Relaxed crystal structures

MoS2 (P31m), relaxed in r2SCAN+D4:
{"group": "P31m", "cell": {"a": 5.704, "c": 5.937}, "sites": [["Mo", "3c", 0.2826, 0, 0], ["S", "1a", 0, 0, 0.287], ["S", "2b", "1/3", "2/3", 0.2354], ["S", "3c", 0.659, 0, 0.747]]}

MoS2 (I-42d), relaxed in r2SCAN+D4:
{"group": "I-42d", "cell": {"a": 5.28, "c": 10.361}, "sites": [["Mo", "4a", 0, 0, 0], ["S", "8d", 0.2482, 0.25, 0.125]]}

MoS2 (P-62c), relaxed in r2SCAN+D4:
{"group": "P-62c", "cell": {"a": 8.397, "c": 13.006}, "sites": [["Mo", "2b", 0, 0, 0.25], ["Mo", "6h", 0.4286, 0.1426, 0.25], ["Mo", "6h", 0.5709, 0.8577, 0.25], ["S", "4f", "1/3", "2/3", 0.1302], ["S", "12i", 0.7612, 0.8101, 0.1309], ["S", "12i", 0.9042, 0.5236, 0.1303]]}
